Relaxed surfaces of Nb3Ta3V2Ge8Ir8 (P-4)

Miller indices refer to the conventional cell with roughly a = 5.9 Å, c = 11.9 Å. A slab's termination, or an adsorbate's site, needn't be the most stable one. Unless it was free, the lattice is the bulk crystal's, which may come from another functional.

A (112) slab (24 Ge, 24 Ir, 9 Nb, 9 Ta and 6 V atoms), relaxed in r2SCAN with the first 24 atoms held:
72
Lattice="8.4015 0 0 0 14.551 0 0 0 23.4784" pbc="T T F"
Ge 2.1 1.217 10.887
Ge 6.301 1.207 10.88
Ge 4.201 4.848 10.882
Ge 0 4.85 10.884
Ge 2.1 8.492 10.887
Ge 6.301 8.482 10.88
Ge 0 12.127 10.884
Ge 4.201 12.125 10.883
Ir 2.097 6.07 11.692
Ir 2.1 13.348 11.695
Ir 4.244 2.439 11.752
Ir 8.358 2.439 11.751
Ir 6.304 6.018 11.764
Ir 4.245 9.72 11.751
Ir 8.357 9.716 11.756
Ir 6.301 13.297 11.766
Ta 0 -0.001 12.598
Ta 4.201 -0.001 12.598
Nb 2.1 3.637 12.599
V 6.301 3.637 12.598
Ta 0 7.275 12.598
Nb 4.201 7.275 12.598
Nb 2.1 10.912 12.598
V 6.301 10.912 12.598
Ge 2.1 3.625 7.715
Ge 6.301 3.659 7.694
Ge 0.019 7.264 7.709
Ge 4.182 7.269 7.707
Ge 2.103 10.902 7.717
Ge 6.298 10.937 7.695
Ge 0.019 14.541 7.708
Ge 4.182 14.543 7.709
Ir 6.301 1.228 8.349
Ir 6.298 8.502 8.348
Ir 2.101 1.159 8.394
Ir 0.047 4.868 8.373
Ir 4.153 4.868 8.374
Ir 2.103 8.433 8.393
Ir 0.048 12.147 8.374
Ir 4.154 12.143 8.372
Ta 0.003 2.428 9.134
Ta 4.198 2.428 9.132
V 2.101 6.056 9.11
Nb 6.301 6.062 9.12
Nb 0.002 9.704 9.128
Ta 4.198 9.702 9.134
V 2.1 13.33 9.11
Nb 6.302 13.336 9.12
Ge 4.212 2.429 14.341
Ge 8.39 2.427 14.348
Ge 2.099 6.053 14.344
Ge 6.304 6.063 14.342
Ge 4.212 9.705 14.345
Ge 8.389 9.701 14.341
Ge 2.1 13.33 14.336
Ge 6.301 13.34 14.334
Ir 6.3 3.643 15.144
Ir 6.301 10.923 15.149
Ir 0.024 0.007 15.204
Ir 4.177 0.009 15.203
Ir 2.1 3.608 15.21
Ir 0.025 7.285 15.201
Ir 4.178 7.286 15.212
Ir 2.1 10.887 15.215
V 2.101 1.213 15.779
V 2.102 8.489 15.777
Ta 4.202 4.847 15.945
Nb 6.301 1.216 15.976
Nb 0 4.845 15.977
Nb 6.301 8.493 15.977
Ta 4.201 12.123 15.953
Ta 8.401 12.121 15.954

A (001) slab (16 Ge, 16 Ir, 6 Nb, 6 Ta and 4 V atoms), relaxed in r2SCAN with the first 24 atoms held:
48
Lattice="8.4015 0 0 0 8.4015 0 0 0 25.3157" pbc="T T F"
Ir 2.1 0.043 10.457
Ir 2.1 4.157 10.457
Ir 6.301 4.244 10.457
Ir 6.301 8.358 10.457
Ge 0 0 11.922
Ge 4.201 0 11.924
V 2.1 2.1 11.923
Nb 6.301 2.1 11.924
Ge 0 4.201 11.924
Ge 4.201 4.201 11.922
Nb 2.1 6.301 11.924
V 6.301 6.301 11.923
Ir 0.045 2.103 13.387
Ir 4.156 2.097 13.387
Ir 4.245 6.304 13.387
Ir 8.357 6.298 13.387
Nb 0 0 14.894
Ta 4.201 0 14.894
Ge 2.1 2.1 14.9
Ge 6.301 2.1 14.888
Ta 0 4.201 14.894
Nb 4.201 4.201 14.894
Ge 2.1 6.301 14.888
Ge 6.301 6.301 14.9
Ir 4.212 2.1 7.614
Ir 8.391 2.101 7.613
Ir 0.012 6.301 7.614
Ir 4.19 6.301 7.614
Ge 2.101 2.1 8.878
Ge 6.302 2.1 8.898
Ge 2.101 6.301 8.898
Ge 6.302 6.301 8.877
Ta 0 0 8.971
Ta 4.201 0.001 8.972
Ta 0 4.201 8.972
Ta 4.201 4.2 8.972
Ir 2.127 0.014 16.383
Ir 6.28 0.058 16.375
Ir 6.287 4.14 16.375
Ir 2.117 4.183 16.38
V 3.05 6.302 17.366
Nb 5.608 6.302 17.655
Ge 8.344 0.734 17.837
V 6.057 2.095 17.76
Ge 8.351 3.493 17.825
Nb 2.247 2.102 17.899
Ge 4.196 0.182 17.971
Ge 4.196 4.024 17.969

A (111) slab (24 Ge, 24 Ir, 9 Nb, 9 Ta and 6 V atoms), relaxed in r2SCAN with the first 28 atoms held:
72
Lattice="8.4015 0 0 4.2008 12.6012 0 0 0 26.7819" pbc="T T F"
Ge 4.201 1.402 11.411
Ge 8.402 1.399 11.41
Nb 6.301 7.701 11.411
V 10.502 7.7 11.411
Ir 2.1 2.768 11.941
Ir 6.301 2.797 11.859
Ta 4.201 4.2 12.401
Ta 8.402 4.2 12.401
Ge 6.301 10.495 12.399
Ge 10.502 10.506 12.403
Ir 4.245 11.923 12.9
Ir 8.357 11.921 12.906
V 2.1 0.7 13.391
Nb 6.301 0.699 13.391
Ge 4.201 6.999 13.39
Ge 8.402 7.001 13.391
Ir 10.499 8.394 13.837
Ir 6.304 8.365 13.921
Ge 2.1 3.505 14.383
Ge 6.301 3.494 14.379
Nb 4.201 9.8 14.381
Ta 8.402 9.8 14.381
Ir 4.244 4.917 14.882
Ir 8.358 4.917 14.882
Ge 0 0.001 15.372
Ge 4.201 -0.001 15.371
Nb 2.1 6.301 15.371
V 6.301 6.3 15.371
Ge 4.224 3.023 7.756
Ge 8.379 3.025 7.758
Ir 6.301 4.319 8.149
Ir 2.102 4.378 8.102
Ta 4.21 5.788 8.501
Ta 8.394 5.788 8.503
Ge 6.3 12.046 8.706
Ge 10.502 12.018 8.738
Ir 4.244 0.79 8.994
Ir 8.359 0.781 8.994
V 6.3 2.144 9.356
Nb 2.101 2.165 9.365
Ge 4.191 8.427 9.416
Ge 8.41 8.418 9.399
Ir 6.297 9.804 9.931
Ir 10.504 9.75 9.999
Ta 4.198 11.182 10.373
Nb 8.403 11.179 10.367
Ge 2.1 4.929 10.5
Ge 6.302 4.927 10.491
Ir 4.162 6.309 10.937
Ir 8.441 6.309 10.938
Ir 2.1 1.357 15.785
Ir 6.301 1.341 15.902
Ta 4.191 2.769 16.347
Ta 8.411 2.77 16.347
Ge 10.501 9.137 16.394
Ge 6.304 9.162 16.405
Ir 4.168 10.54 16.9
Ir 8.436 10.537 16.89
V 10.503 11.885 17.218
Ge 4.214 5.654 17.351
Ge 8.388 5.653 17.359
Nb 6.3 11.986 17.37
Ir 6.3 7.018 17.805
Ir 10.502 7.015 17.867
Ge 6.301 2.23 18.326
Ta 4.205 8.402 18.267
Nb 8.399 8.407 18.298
Ge 2.101 2.048 18.392
Ir 4.167 3.598 18.706
Ir 8.436 3.595 18.708
V 2.101 4.81 19.03
Nb 6.3 4.901 19.261

A (110) slab (24 Ge, 24 Ir, 9 Nb, 9 Ta and 6 V atoms), relaxed in r2SCAN with the first 24 atoms held:
72
Lattice="8.4015 0 0 0 11.8804 0 0 0 25.4495" pbc="T T F"
Ge 2.1 0.006 11.654
Ir 4.245 1.507 11.651
Ir 8.357 1.507 11.657
Nb 2.1 2.969 11.654
V 6.301 2.97 11.654
Ge 2.1 5.934 11.654
Ge 6.301 5.946 11.654
Ir 0.043 7.444 11.654
Ir 4.157 7.444 11.654
V 2.1 8.91 11.654
Nb 6.301 8.911 11.654
Ge 6.301 11.874 11.654
Ir 6.301 4.437 13.711
Ir 2.097 10.373 13.71
Ta 0 0 13.754
Nb 4.201 0 13.754
Ge 0 2.969 13.754
Ge 4.201 2.972 13.754
Ir 2.1 4.437 13.798
Ta 0 5.94 13.754
Ta 4.201 5.94 13.754
Ge 0 8.911 13.754
Ge 4.201 8.908 13.754
Ir 6.304 10.373 13.799
Ge 6.3 5.919 7.373
Ge 2.103 11.86 7.375
Ge 6.299 0.104 7.454
Nb 6.305 3.08 7.483
Ge 2.101 6.04 7.453
Nb 2.1 9.018 7.484
Ir 0.046 1.58 7.567
Ir 4.155 1.572 7.567
V 2.097 2.969 7.575
Ir 4.245 7.514 7.568
Ir 8.355 7.512 7.568
V 6.3 8.905 7.576
Nb 0.005 0.013 9.504
Ta 4.195 0.015 9.51
Ir 2.1 4.433 9.513
Ta 4.207 5.954 9.509
Ta 8.396 5.954 9.509
Ir 6.297 10.369 9.51
Ge 4.205 2.993 9.581
Ge 8.398 2.994 9.583
Ir 6.301 4.411 9.603
Ge 0.004 8.934 9.58
Ge 4.196 8.935 9.582
Ir 2.104 10.346 9.602
Ge 2.096 0.025 15.827
Ge 6.306 0.022 15.831
Ge 2.102 5.96 15.828
Ge 6.302 5.964 15.822
Ir 0.035 1.484 15.874
Ir 4.164 1.483 15.867
V 2.105 2.969 15.892
Nb 6.296 2.984 15.896
Ir 4.236 7.418 15.864
Ir 8.368 7.421 15.864
Nb 2.101 8.926 15.893
V 6.302 8.911 15.889
Ir 2.113 4.506 17.787
Ir 6.303 10.421 17.773
Ta 4.215 0.07 17.925
Ge 0.016 3.056 17.949
Ir 6.298 4.556 17.864
Ta 0.015 6.038 17.938
Ta 4.192 6.026 17.947
Ir 2.103 10.474 17.857
Nb 8.39 0.053 17.954
Ge 4.191 2.975 18.026
Ge 4.214 8.932 18.014
Ge 8.392 8.903 18.043

A (110) slab (48 Ge, 48 Ir, 18 Nb, 18 Ta and 12 V atoms), relaxed in r2SCAN:
144
Lattice="8.4015 0 0 0 23.7608 0 0 0 27.5084" pbc="T T F"
Ge 2.102 5.841 7.411
Ge 6.301 5.745 7.455
Ir 0.11 1.692 7.635
Ir 4.071 1.669 7.648
Nb 6.3 2.993 7.64
Ir 4.251 7.334 7.62
Ir 8.353 7.335 7.615
V 6.302 8.64 7.615
Nb 2.105 8.795 7.575
Ge 2.14 11.573 7.56
Ge 6.291 0.252 7.717
V 2.094 3.197 7.665
Ir 6.301 10.264 9.426
Nb 0.066 11.694 9.404
Ta 4.136 11.681 9.43
Ge 8.36 20.823 9.444
Ta 4.214 18.074 9.512
Ta 8.39 18.076 9.513
Ge 4.237 20.836 9.466
Nb 0.038 0.022 9.551
Ta 4.157 0.022 9.569
Ta 4.218 5.867 9.621
Ta 8.379 5.868 9.618
Ge 4.221 8.813 9.594
Ge 8.384 8.816 9.587
Ge 4.21 15.202 9.585
Ge 8.395 15.205 9.582
Ir 6.302 16.509 9.645
Ir 2.102 16.579 9.585
Ir 6.296 22.376 9.622
Ge 0.024 2.955 9.735
Ge 4.172 2.956 9.732
Ir 2.098 4.407 9.692
Ir 2.104 10.164 9.726
Ir 2.101 22.24 9.719
Ir 6.299 4.316 9.754
Ir 4.235 13.379 11.392
Ir 8.368 13.374 11.403
V 6.305 14.829 11.449
Ge 6.302 11.873 11.475
Nb 2.099 14.859 11.457
Nb 6.301 8.873 11.646
Ge 2.099 11.894 11.57
Ge 6.303 17.904 11.631
Ir 0.039 19.359 11.641
Ir 4.165 19.356 11.643
Ge 6.305 0.011 11.74
Ir 0.022 7.39 11.713
Ir 4.178 7.388 11.715
Ge 2.101 17.903 11.653
V 2.102 20.85 11.651
Nb 6.302 20.844 11.657
Ge 2.095 23.751 11.728
Ir 4.228 1.473 11.777
Ir 8.372 1.475 11.787
Nb 2.099 2.931 11.814
V 6.301 2.906 11.813
Ge 2.099 5.904 11.779
Ge 6.301 5.892 11.756
V 2.1 8.797 11.751
Nb 4.206 11.889 13.612
Ta 8.397 11.889 13.608
Ge 4.205 14.81 13.588
Ge 8.399 14.808 13.588
Ir 6.303 16.282 13.579
Ir 2.097 10.393 13.659
Ir 6.303 10.402 13.704
Ir 2.1 16.273 13.68
Ta 0.002 17.789 13.681
Ta 4.2 17.787 13.681
Ir 6.301 4.392 13.829
Ta 4.201 5.906 13.827
Ta 8.399 5.909 13.827
Ge 4.207 8.924 13.757
Ge 8.393 8.928 13.758
Ge 0.008 20.808 13.75
Ge 4.194 20.804 13.751
Ir 2.098 22.282 13.804
Ir 6.304 22.273 13.85
Ta 0.005 0.009 13.901
Nb 4.196 0.008 13.897
Ge 0.003 2.928 13.921
Ge 4.197 2.929 13.92
Ir 2.099 4.401 13.93
Ir 0.029 13.355 15.721
Ir 4.173 13.353 15.731
V 2.101 14.787 15.695
Nb 6.302 14.812 15.694
Ge 6.302 17.784 15.73
Ge 2.097 11.891 15.769
Ge 6.306 11.871 15.78
Ge 2.101 17.773 15.752
Ir 4.223 19.269 15.793
Ir 8.38 19.271 15.795
V 6.302 20.677 15.758
Ge 6.303 0.014 15.938
Ge 2.099 6.023 15.878
Ge 6.301 6.023 15.855
Ir 4.237 7.475 15.866
Ir 8.363 7.478 15.868
Nb 2.1 8.963 15.851
V 6.299 8.969 15.858
Nb 2.101 20.754 15.862
Ge 2.099 23.753 16.033
Ir 0.034 1.494 16.105
Ir 4.166 1.499 16.116
V 2.097 2.948 16.059
Nb 6.303 2.979 16.051
Ir 6.301 10.36 17.789
Ge 4.23 14.836 17.776
Ge 8.377 14.836 17.774
Ir 2.102 16.196 17.754
Ir 6.304 16.287 17.816
Ir 6.298 22.045 17.783
Ge 0.007 3.324 17.926
Ge 4.192 3.322 17.923
Ir 2.099 4.629 17.864
Ir 6.3 4.699 17.923
Ir 2.105 10.495 17.886
Ta 4.245 11.902 17.939
Ta 0.022 17.748 17.89
Ta 4.183 17.747 17.887
Ge 0.017 20.696 17.921
Ge 4.181 20.694 17.914
Ta 0.011 6.196 17.995
Ta 4.188 6.194 17.996
Ge 4.165 8.955 18.042
Nb 8.364 11.902 17.958
Ge 0.042 8.943 18.065
Ir 2.1 22.145 18.082
Ta 4.266 23.562 18.079
Nb 8.336 23.575 18.104
Ge 2.11 12.132 19.792
V 6.308 15.078 19.844
Ir 4.331 13.549 19.86
Ir 8.291 13.573 19.873
Nb 2.102 14.873 19.868
Ir 0.048 19.215 19.893
Ir 4.151 19.215 19.888
V 2.099 20.521 19.894
Nb 6.296 20.675 19.934
Ge 6.261 23.454 19.948
Ge 2.101 17.625 20.054
Ge 6.299 17.721 20.097
